Relaxed structures from a DFT study of C on Si's site near the interface of SiO2 on 4H-SiC(1-100)

They can include metastable forms and reference structures, such as a clean host or a free molecule. Learned potentials proposed many of the starting structures, and made any amorphous part.

A periodic cell (C81H4O69Si111, charge +1, net moment 1 μB), relaxed in r2SCAN:
265
Lattice="12.3112 0 0 0 10.0772 0 -0.1149 0.7693 25.09" pbc="T T T"
Si 7.628 5.173 0.186
Si 4.534 5.286 0.172
C 7.765 7.078 0.203
C 1.497 7.189 0.238
C 4.61 7.199 0.153
H 3.041 10.038 0.173
Si 1.487 5.299 0.312
Si 10.758 5.151 0.351
C 10.748 7.043 0.371
Si 6.167 7.781 1.048
Si 6.101 2.701 1.137
Si 3.034 2.792 1.124
C 9.158 4.549 1.131
C 6.08 4.585 1.058
Si 3.062 7.771 1.124
Si 9.19 2.705 1.224
Si 12.304 2.659 1.158
C -0.001 4.544 1.18
C 3.042 4.684 1.189
Si 9.219 7.767 1.192
Si 12.289 7.768 1.178
C 3.049 9.64 1.198
C 12.242 9.647 1.192
C 6.172 9.664 1.158
C 9.198 9.662 1.176
Si 1.505 0.204 2.038
Si 4.598 0.213 2.018
C 1.536 2.096 2.037
C 4.557 2.111 2.011
Si 7.67 0.198 2.083
Si 10.73 0.194 2.088
C 7.638 2.095 2.07
C 10.75 2.089 2.071
Si 6.113 5.227 2.875
Si 9.186 5.221 2.913
Si 3.052 5.261 2.949
C 3.059 7.148 2.919
C 6.153 7.126 2.853
C 9.213 7.117 2.947
C 12.294 7.11 2.943
Si 12.294 5.21 2.95
Si 1.52 2.716 3.819
Si 4.574 2.72 3.8
Si 7.655 2.714 3.827
Si 10.748 2.711 3.828
C 4.589 4.611 3.816
C 7.646 4.602 3.807
C 10.735 4.598 3.814
Si 7.67 7.745 3.801
Si 10.755 7.741 3.828
Si 1.52 7.756 3.819
Si 4.608 7.763 3.776
C 1.507 9.644 3.824
C 7.672 9.633 3.845
C 4.599 9.652 3.805
C 1.524 4.606 3.858
C 10.742 9.629 3.85
Si 3.053 0.197 4.697
Si 6.128 0.198 4.701
Si 9.21 0.19 4.724
Si 12.284 0.192 4.716
C 3.051 2.094 4.713
C 6.114 2.092 4.699
C 9.206 2.087 4.715
C 12.285 2.089 4.712
Si 1.517 5.236 5.633
Si 4.588 5.239 5.588
Si 7.664 5.237 5.583
Si 10.745 5.232 5.584
C 1.517 7.13 5.611
C 4.601 7.134 5.573
C 7.673 7.127 5.585
C 10.752 7.122 5.605
Si 3.044 2.715 6.485
Si 6.125 2.709 6.464
Si 9.215 2.711 6.482
Si 12.276 2.711 6.481
C 3.074 4.607 6.545
C 6.111 4.597 6.48
C 9.211 4.601 6.473
C 12.27 4.601 6.499
Si -0.029 7.75 6.497
Si 3.061 7.755 6.473
Si 6.139 7.761 6.453
Si 9.215 7.752 6.478
C -0.029 9.636 6.497
C 3.052 9.644 6.484
C 6.132 9.647 6.48
C 9.217 9.638 6.499
C 7.67 2.086 7.349
C 1.494 2.082 7.363
C 4.589 2.109 7.36
C 10.751 2.094 7.401
Si 1.505 10.266 7.372
Si 4.592 10.267 7.361
Si 7.678 10.271 7.36
Si 10.753 10.272 7.392
Si 9.227 5.233 8.24
Si 6.158 5.251 8.225
C 6.163 7.125 8.226
Si 12.26 5.228 8.274
Si 3.059 5.254 8.339
C -0.037 7.12 8.287
C 3.057 7.13 8.269
C 9.218 7.124 8.26
Si 1.481 2.689 9.128
Si 4.599 2.722 9.125
Si 7.67 2.7 9.11
C 7.669 4.593 9.07
Si 4.629 7.701 9.111
Si 7.692 7.767 9.135
C 4.602 9.584 9.129
C 7.688 9.642 9.137
Si 10.751 2.715 9.189
C 1.483 4.581 9.151
C 10.727 4.608 9.216
Si 1.507 7.745 9.151
Si 10.733 7.753 9.181
C 1.498 9.626 9.157
C 10.756 9.642 9.177
C 4.646 4.684 9.376
C 3.047 2.028 9.912
C 6.111 2.047 9.935
C 9.192 2.091 10.03
Si 3.064 10.197 10.001
Si 6.131 10.244 9.983
Si 9.22 10.284 10.047
C -0.019 2.095 10.12
Si -0.025 10.267 10.088
C 5.012 5.351 10.749
Si 7.659 5.271 10.772
Si 1.409 5.214 10.907
C 4.766 6.861 10.879
C 1.52 7.094 10.925
C 7.708 7.141 10.919
Si 10.686 5.26 11.022
C 10.712 7.149 10.995
Si 3.007 2.646 11.612
Si 6.003 2.69 11.649
C 6.038 4.626 11.648
Si 3.139 7.582 11.744
C 6.127 9.636 11.744
Si 9.179 2.693 11.806
C 2.798 4.468 11.829
C 9.055 4.57 11.774
Si -0.029 7.751 11.817
Si 6.207 7.761 11.836
C 3.105 9.479 11.768
C 9.21 9.712 11.839
Si -0.033 2.729 11.946
Si 9.188 7.835 11.881
C -0.026 9.609 11.882
C 12.212 4.631 11.955
C 4.496 2.061 12.569
C 7.532 2.161 12.582
Si 4.592 10.238 12.64
C 1.596 1.982 12.673
C 10.704 2.084 12.732
Si 1.577 10.146 12.686
Si 7.622 10.345 12.662
Si 10.754 10.285 12.809
O 8.573 5.021 13.101
O 3.337 6.853 13.202
O 12.243 7.097 13.317
Si 7.02 4.557 13.454
Si 2.969 5.286 13.469
O 6.414 7.486 13.458
O 8.99 7.591 13.513
Si 0.063 5.502 13.643
H 10.657 2.473 13.76
O 7.15 2.936 13.784
O 2.12 2.435 13.969
Si 3.762 2.719 14.129
H 4.63 9.803 14.05
O 1.548 5.245 14.228
O 1.746 9.635 14.206
O 7.593 9.744 14.179
O 3.994 4.348 14.308
Si 7.671 8.114 14.344
O 10.822 9.81 14.373
O 11.356 5.098 14.822
O 6.512 5.179 14.806
O 4.235 2.045 15.488
O 2.808 7.701 15.746
Si 1.769 8.957 15.675
O 7.644 7.83 15.927
Si 11.19 9.392 15.909
O 0.237 8.495 15.964
Si 11.356 4.68 16.393
Si 6.112 5.151 16.377
O 11.036 3.093 16.455
O 5.09 6.396 16.53
O 9.953 8.658 16.615
O 2.29 10.076 16.737
O 11.526 0.607 16.797
Si 4.223 2.816 16.92
Si 3.986 7.509 16.865
O 5.516 3.764 16.953
O 2.98 3.839 17.079
O 0.491 4.919 17.117
O 7.51 5.221 17.124
O 4.624 9.009 17.109
O 10.182 5.463 17.156
Si 8.495 8.348 17.253
Si 11.713 2.026 17.472
O 0.955 2.41 17.707
Si 3.587 10.135 17.729
Si 1.56 3.912 17.833
O 4.184 1.554 17.936
Si 8.805 5.516 18.005
O 7.768 9.637 17.963
O 3.225 7.1 18.237
O 8.626 7.12 18.337
O 11.041 2.141 18.927
O 8.843 4.355 19.148
O 3.17 9.591 19.197
O 1.828 4.325 19.368
Si 8.017 10.198 19.504
Si 3.324 8.014 19.577
O 9.592 9.781 19.609
O 7.886 1.778 19.792
O 4.814 7.775 20.145
Si 8.55 3.241 20.326
O 11.691 8.152 20.351
Si 11.286 2.161 20.531
O 2.084 7.609 20.5
O 7.015 9.307 20.472
Si 10.671 9.373 20.74
Si 1.215 4.334 20.866
O 0.211 3.076 21.009
O 11.535 10.717 21.043
O 9.91 2.797 21.093
O 0.392 5.728 21.054
Si 0.604 7.337 21.079
Si 6.109 8.061 21.066
O 6.93 6.667 21.237
O 7.783 4.171 21.451
O 2.444 4.145 21.941
O 9.669 8.984 21.941
Si 7.799 5.644 22.164
O 9.237 6.428 22.354
O 5.492 8.338 22.53
O 0.605 7.891 22.587
Si 9.371 7.898 23.065
O 2.934 8.963 23.11
Si 2.748 4.509 23.487
Si 1.404 8.793 23.641
Si 4.473 8.932 23.608
O 7.307 5.472 23.716
O 0.772 10.309 23.683
O 4.963 10.498 23.737
O 4.098 5.421 23.756
O 7.646 0.908 23.856
O 10.498 0.881 23.888
O 1.463 5.423 23.906
O 7.996 8.252 23.903
H 10.702 5.495 24.034
O 10.648 8.135 24.045
Si 6.17 1.125 24.549
Si 11.988 1.046 24.559
Si 9.072 1.215 24.594
O 2.863 3.265 24.57
O 5.958 2.734 24.75
O -0.084 2.664 24.769
O 9.08 2.837 24.814

A periodic cell (C81H4O69Si111, charge +1, net moment 1 μB), relaxed in r2SCAN:
265
Lattice="12.3112 0 0 0 10.0772 0 -0.1149 0.7693 25.09" pbc="T T T"
Si 7.627 5.167 0.183
Si 4.532 5.281 0.175
C 7.763 7.073 0.203
C 1.493 7.184 0.241
C 4.608 7.194 0.154
H 3.038 10.032 0.174
Si 1.484 5.294 0.314
Si 10.753 5.146 0.354
C 10.745 7.038 0.374
Si 6.166 7.775 1.05
Si 6.099 2.695 1.138
Si 3.031 2.786 1.125
C 9.154 4.544 1.135
C 6.079 4.579 1.057
Si 3.059 7.765 1.126
Si 9.187 2.7 1.227
Si 12.299 2.654 1.159
C -0.005 4.539 1.181
C 3.039 4.679 1.191
Si 9.216 7.761 1.196
Si 12.285 7.762 1.182
C 3.046 9.634 1.199
C 12.238 9.641 1.193
C 6.17 9.658 1.16
C 9.195 9.656 1.179
Si 1.501 0.198 2.039
Si 4.596 0.207 2.018
C 1.531 2.091 2.036
C 4.555 2.105 2.01
Si 7.668 0.193 2.086
Si 10.726 0.188 2.092
C 7.636 2.089 2.072
C 10.746 2.083 2.074
Si 6.112 5.22 2.877
Si 9.18 5.215 2.919
C 3.056 7.142 2.921
C 6.151 7.12 2.855
C 12.289 7.104 2.946
Si 12.288 5.204 2.952
Si 3.049 5.254 2.951
C 9.21 7.111 2.951
Si 1.515 2.709 3.817
Si 4.573 2.714 3.798
Si 7.653 2.708 3.829
Si 10.744 2.705 3.832
C 4.587 4.604 3.817
C 7.641 4.597 3.815
C 10.73 4.593 3.82
Si 1.515 7.75 3.821
Si 7.666 7.738 3.808
Si 10.75 7.734 3.834
Si 4.606 7.756 3.778
C 1.502 9.637 3.823
C 4.597 9.645 3.806
C 7.67 9.626 3.847
C 1.518 4.599 3.857
C 10.738 9.623 3.853
Si 3.048 0.187 4.693
Si 6.126 0.19 4.702
Si 9.206 0.183 4.729
Si 12.28 0.186 4.718
C 3.046 2.084 4.706
C 6.113 2.085 4.698
C 9.202 2.081 4.719
C 12.282 2.084 4.715
Si 1.509 5.23 5.631
Si 4.587 5.231 5.59
Si 7.653 5.229 5.598
Si 10.737 5.227 5.592
C 1.512 7.123 5.613
C 4.598 7.126 5.574
C 7.668 7.12 5.593
C 10.748 7.117 5.613
Si 3.036 2.71 6.471
Si 6.126 2.709 6.459
Si 9.21 2.707 6.487
Si 12.272 2.707 6.483
C 3.067 4.598 6.533
C 6.1 4.594 6.501
C 9.205 4.596 6.482
C 12.267 4.597 6.506
Si 3.059 7.742 6.475
Si 6.134 7.745 6.465
Si 9.21 7.745 6.487
Si 12.28 7.744 6.502
C 3.046 9.633 6.48
C 6.13 9.635 6.481
C 9.214 9.632 6.504
C 12.278 9.63 6.5
C 4.585 2.095 7.33
Si 4.587 10.265 7.342
C 1.493 2.078 7.361
C 7.664 2.078 7.353
C 10.747 2.089 7.404
Si 1.503 10.26 7.37
Si 7.673 10.263 7.364
Si 10.749 10.267 7.395
C 6.145 7.115 8.244
Si 3.049 5.224 8.325
Si 6.121 5.227 8.274
Si 9.212 5.23 8.253
Si 12.253 5.227 8.284
C -0.036 7.118 8.297
C 3.065 7.114 8.272
C 9.213 7.122 8.271
Si 1.476 2.689 9.123
Si 4.588 2.665 9.086
Si 7.669 2.704 9.111
C 1.485 4.58 9.147
C 7.66 4.59 9.076
Si 4.624 7.743 9.11
Si 7.679 7.749 9.147
C 4.593 9.627 9.109
C 7.683 9.632 9.142
Si 10.747 2.715 9.191
C 10.72 4.606 9.22
Si 1.516 7.74 9.155
Si 10.731 7.751 9.189
C 1.498 9.624 9.157
C 10.754 9.64 9.181
C 4.608 4.619 9.367
C 3.046 2.033 9.907
C 6.108 2.052 9.938
C 9.188 2.087 10.036
Si 3.055 10.211 10.002
Si 6.131 10.247 9.981
C -0.016 2.095 10.115
Si -0.026 10.268 10.088
Si 9.216 10.278 10.051
Si 7.585 5.242 10.792
C 4.618 4.797 10.912
Si 1.536 5.228 10.889
C 1.535 7.115 10.94
C 7.681 7.13 10.934
C 4.675 7.307 10.91
Si 10.703 5.267 11.022
C 10.716 7.156 11.006
Si 3.06 2.656 11.599
C 3.263 4.606 11.62
Si 6.025 2.624 11.675
C 5.987 4.563 11.665
Si 9.191 2.705 11.808
C 9.042 4.576 11.757
Si 3.111 7.701 11.78
Si -0.021 7.76 11.823
Si 6.201 7.811 11.837
C 3.068 9.574 11.793
C 6.143 9.688 11.758
C 9.215 9.706 11.843
Si -0.019 2.76 11.926
C -0.018 4.647 11.906
Si 9.179 7.821 11.886
C -0.019 9.628 11.889
C 4.511 2.055 12.591
C 7.564 2.156 12.62
C 1.622 2.075 12.655
C 10.725 2.102 12.723
Si 1.565 10.225 12.695
Si 4.591 10.246 12.659
Si 7.645 10.345 12.676
Si 10.758 10.298 12.801
O 8.489 5.015 13.071
O 3.38 6.921 13.212
O -0.026 7.095 13.32
Si 3.133 5.326 13.38
Si 6.971 4.486 13.481
O 6.399 7.507 13.459
O 8.987 7.576 13.518
Si 0.147 5.493 13.589
H 10.675 2.485 13.752
O 7.192 2.883 13.847
O 2.136 2.501 13.964
O 1.667 5.199 14.035
Si 3.78 2.735 14.141
H 4.629 9.788 14.061
O 1.735 9.73 14.223
O 7.607 9.738 14.188
O 4.066 4.359 14.291
Si 7.667 8.105 14.347
O 10.822 9.833 14.368
O 11.474 5.067 14.79
O 6.531 5.168 14.829
O 4.231 2.058 15.503
O 2.807 7.746 15.731
Si 1.768 9.003 15.672
O 7.647 7.824 15.931
O 0.242 8.516 15.948
Si 11.193 9.409 15.9
O 11.054 3.096 16.445
Si 11.38 4.681 16.366
Si 6.105 5.169 16.392
O 5.077 6.415 16.512
O 9.956 8.672 16.599
O 11.536 0.615 16.797
O 2.285 10.102 16.756
Si 4.22 2.832 16.935
Si 3.98 7.535 16.853
O 5.509 3.782 16.969
O 2.977 3.856 17.076
O 0.493 4.934 17.127
O 10.167 5.461 17.073
O 4.622 9.032 17.111
O 7.485 5.249 17.168
Si 8.508 8.35 17.248
Si 11.72 2.034 17.472
O 0.96 2.423 17.717
Si 3.585 10.153 17.743
Si 1.562 3.925 17.841
O 4.18 1.573 17.953
Si 8.826 5.521 17.985
O 7.775 9.635 17.96
O 3.218 7.12 18.224
O 8.674 7.125 18.331
O 11.043 2.144 18.924
O 8.891 4.356 19.126
O 3.174 9.601 19.209
O 1.84 4.336 19.374
Si 8.022 10.204 19.499
Si 3.324 8.02 19.574
O 9.595 9.784 19.611
O 7.898 1.787 19.777
O 4.816 7.775 20.136
Si 8.568 3.25 20.308
O 11.693 8.154 20.35
Si 11.291 2.161 20.529
O 2.086 7.608 20.496
O 7.014 9.316 20.467
Si 10.674 9.375 20.742
Si 1.22 4.337 20.869
O 0.218 3.076 21.002
O 11.54 10.719 21.041
O 9.916 2.8 21.091
O 0.393 5.729 21.055
Si 0.606 7.338 21.079
Si 6.109 8.068 21.062
O 6.935 6.677 21.234
O 7.793 4.186 21.423
O 2.447 4.144 21.944
O 9.673 8.988 21.944
Si 7.804 5.65 22.156
O 9.242 6.433 22.35
O 5.487 8.342 22.524
O 0.606 7.888 22.586
Si 9.374 7.9 23.067
O 2.932 8.96 23.113
Si 2.747 4.506 23.491
Si 1.402 8.789 23.644
Si 4.471 8.929 23.609
O 7.314 5.468 23.709
O 0.769 10.305 23.686
O 4.96 10.495 23.74
O 4.097 5.418 23.758
O 7.644 0.903 23.858
O 10.494 0.876 23.889
O 1.461 5.418 23.909
O 7.996 8.249 23.904
H 10.694 5.491 24.036
O 10.649 8.133 24.049
Si 11.984 1.04 24.561
Si 6.168 1.12 24.551
Si 9.069 1.209 24.597
O 2.861 3.26 24.571
O -0.089 2.659 24.77
O 5.957 2.729 24.75
O 9.078 2.831 24.816

A periodic cell (C81H4O69Si111, charge +1, net moment 1 μB), relaxed in r2SCAN:
265
Lattice="12.3112 0 0 0 10.0772 0 -0.1149 0.7693 25.09" pbc="T T T"
C 4.59 7.197 0.15
Si 7.607 5.169 0.179
Si 4.515 5.285 0.178
C 7.744 7.075 0.196
C 1.47 7.185 0.234
H 3.021 10.036 0.171
Si 1.463 5.294 0.311
Si 10.725 5.147 0.355
C 10.722 7.039 0.38
Si 6.145 7.779 1.049
Si 6.077 2.699 1.141
Si 3.011 2.788 1.128
C 9.127 4.547 1.139
C 6.06 4.584 1.057
Si 3.039 7.768 1.121
Si 9.161 2.703 1.229
Si 12.274 2.655 1.154
C 12.28 4.54 1.173
C 3.019 4.682 1.189
Si 9.188 7.764 1.199
Si 12.261 7.764 1.18
C 3.025 9.637 1.196
C 12.212 9.643 1.191
C 6.147 9.662 1.161
C 9.168 9.659 1.181
Si 1.477 0.201 2.032
Si 4.574 0.21 2.02
C 1.508 2.093 2.029
C 4.535 2.109 2.013
Si 7.641 0.195 2.092
Si 10.699 0.191 2.091
C 7.611 2.093 2.079
C 10.72 2.086 2.072
Si 6.088 5.225 2.879
Si 9.147 5.218 2.922
Si 12.255 5.207 2.943
Si 3.024 5.259 2.948
C 3.032 7.147 2.918
C 6.123 7.124 2.857
C 12.255 7.107 2.941
C 9.169 7.115 2.958
Si 1.488 2.713 3.808
Si 4.55 2.718 3.802
Si 7.624 2.713 3.837
Si 10.713 2.709 3.83
C 1.485 4.602 3.836
C 4.565 4.61 3.817
C 7.611 4.603 3.826
C 10.695 4.596 3.817
Si 7.626 7.742 3.826
Si 10.713 7.738 3.83
Si 1.484 7.755 3.809
Si 4.581 7.761 3.783
C 1.474 9.643 3.814
C 4.573 9.649 3.807
C 7.639 9.63 3.855
C 10.705 9.627 3.852
Si 3.021 0.194 4.686
Si 6.098 0.193 4.715
Si 9.174 0.187 4.735
Si 12.251 0.191 4.707
C 3.019 2.088 4.697
C 6.087 2.091 4.71
C 9.172 2.085 4.726
C 12.254 2.087 4.702
Si 1.47 5.235 5.599
Si 4.56 5.237 5.593
Si 7.615 5.235 5.613
Si 10.696 5.23 5.589
C 1.472 7.129 5.592
C 4.567 7.132 5.584
C 7.614 7.125 5.628
C 10.699 7.12 5.606
Si 3.011 2.713 6.461
Si 6.096 2.717 6.476
Si 9.177 2.707 6.497
Si 12.243 2.712 6.467
C 3.019 4.601 6.484
C 6.077 4.609 6.528
C 9.165 4.597 6.499
C 12.23 4.6 6.481
Si 9.166 7.749 6.497
Si 12.238 7.75 6.476
Si 3.018 7.756 6.456
Si 6.075 7.753 6.524
C 3.017 9.644 6.469
C 6.099 9.638 6.498
C 9.177 9.636 6.513
C 12.245 9.636 6.484
C 1.463 2.086 7.342
C 4.558 2.097 7.334
Si 1.471 10.271 7.349
Si 4.556 10.275 7.346
C 7.632 2.085 7.377
C 10.723 2.091 7.394
Si 7.638 10.265 7.385
Si 10.72 10.269 7.388
Si 2.992 5.237 8.247
C 2.99 7.125 8.229
Si 6.068 5.243 8.315
Si 9.177 5.23 8.271
Si 12.22 5.23 8.25
C 9.161 7.122 8.28
C 12.218 7.121 8.259
C 6.056 7.13 8.367
Si 1.45 2.706 9.1
Si 4.561 2.696 9.09
Si 7.639 2.69 9.147
C 1.445 4.591 9.108
Si 1.45 7.751 9.099
C 1.466 9.638 9.129
C 4.554 9.652 9.109
Si 10.731 2.711 9.177
C 4.517 4.621 9.247
C 7.627 4.587 9.16
C 10.704 4.604 9.209
Si 10.699 7.749 9.173
Si 4.456 7.78 9.213
Si 7.642 7.755 9.19
C 7.649 9.633 9.171
C 10.731 9.636 9.171
C 3.013 2.057 9.884
C 6.081 2.068 10.005
C 9.183 2.067 10.025
Si 6.088 10.22 10.028
Si 3.021 10.265 9.967
C -0.035 2.103 10.099
Si -0.045 10.277 10.068
Si 9.201 10.262 10.051
C 4.343 5.04 10.708
Si 1.486 5.239 10.85
Si 7.779 5.262 10.866
C 1.515 7.125 10.874
Si 10.767 5.25 11.009
C 7.76 7.119 10.971
C 10.74 7.142 10.982
C 3.136 4.6 11.546
C 5.48 5.541 11.546
Si 3.181 7.758 11.46
Si 3.049 2.685 11.572
C 3.063 9.596 11.729
Si 9.23 2.629 11.795
Si 6.059 2.662 11.761
C 9.195 4.513 11.832
Si -0.004 7.779 11.789
C 6.09 9.511 11.789
C 9.233 9.681 11.847
Si -0.003 2.754 11.915
C 0.007 4.65 11.916
Si 9.244 7.818 11.896
C -0.011 9.637 11.864
Si 6.23 7.516 11.957
C 6.332 4.556 12.077
C 1.63 2.078 12.632
C 4.51 2.068 12.584
C 7.611 2.061 12.634
Si 4.568 10.23 12.649
C 10.757 2.076 12.723
Si 1.579 10.232 12.663
Si 7.636 10.239 12.679
O 3.663 6.949 12.845
Si 10.784 10.283 12.803
O 8.93 4.851 13.24
Si 3.188 5.411 13.236
O 12.245 7.131 13.29
O 9.077 7.537 13.527
Si 0.202 5.549 13.58
O 6.517 7.366 13.579
H 10.684 2.475 13.745
Si 7.41 4.391 13.688
O 2.129 2.617 13.917
O 7.395 2.759 13.916
O 1.767 5.461 13.979
Si 3.781 2.826 14.095
H 4.549 9.798 14.06
O 4.12 4.453 14.173
O 1.758 9.736 14.188
O 7.644 9.665 14.206
Si 7.778 8.045 14.402
O 10.863 9.808 14.367
O 11.601 5.071 14.812
O 6.883 5.051 15.016
O 4.226 2.155 15.462
O 2.903 7.751 15.629
Si 1.833 8.989 15.619
O 0.317 8.486 15.92
Si 11.283 9.406 15.891
O 7.795 7.771 15.986
O 11.11 3.088 16.447
Si 11.407 4.677 16.372
O 5.141 6.409 16.405
Si 6.188 5.173 16.48
O 10.061 8.706 16.645
O 2.347 10.084 16.706
O 11.67 0.62 16.754
Si 4.053 7.535 16.779
Si 4.233 2.866 16.919
O 5.54 3.787 16.988
O 10.114 5.416 16.992
O 3.003 3.907 17.075
O 4.689 9.032 17.059
O 0.483 4.954 17.196
Si 8.628 8.349 17.299
Si 11.792 2.027 17.467
O 7.404 5.349 17.479
O 1.021 2.444 17.729
Si 3.643 10.147 17.693
O 4.208 1.578 17.9
Si 1.596 3.955 17.86
O 7.83 9.616 17.974
Si 8.883 5.536 18.055
O 3.281 7.12 18.148
O 8.854 7.147 18.396
O 11.097 2.097 18.915
O 9.028 4.345 19.161
O 3.228 9.589 19.156
O 1.899 4.351 19.389
Si 3.358 8.005 19.517
Si 8.05 10.204 19.511
O 9.626 9.8 19.627
O 7.928 1.79 19.777
O 4.839 7.757 20.108
Si 8.623 3.239 20.321
O 11.71 8.14 20.325
O 2.102 7.598 20.423
Si 11.335 2.132 20.521
O 7.031 9.313 20.469
Si 10.706 9.363 20.744
Si 1.248 4.335 20.87
O 0.252 3.067 20.98
O 0.418 5.725 21.046
Si 0.633 7.334 21.046
O 11.592 10.695 21.047
O 9.959 2.754 21.1
Si 6.116 8.063 21.054
O 6.942 6.673 21.236
O 7.833 4.183 21.418
O 9.699 8.978 21.942
O 2.461 4.137 21.953
Si 7.814 5.646 22.156
O 9.247 6.433 22.353
O 5.469 8.342 22.506
O 0.627 7.893 22.551
Si 9.376 7.901 23.067
O 2.92 8.97 23.112
Si 2.742 4.505 23.499
Si 1.388 8.792 23.636
Si 4.46 8.929 23.601
O 7.311 5.463 23.705
O 0.744 10.302 23.683
O 4.949 10.495 23.735
O 4.088 5.42 23.762
O 7.623 0.905 23.857
O 10.468 0.875 23.889
O 1.449 5.415 23.906
O 7.992 8.251 23.897
H 10.658 5.493 24.037
O 10.646 8.133 24.055
Si 11.959 1.039 24.559
Si 6.149 1.123 24.552
Si 9.045 1.212 24.599
O 2.851 3.259 24.576
O 5.937 2.733 24.752
O 12.196 2.659 24.765
O 9.051 2.834 24.818
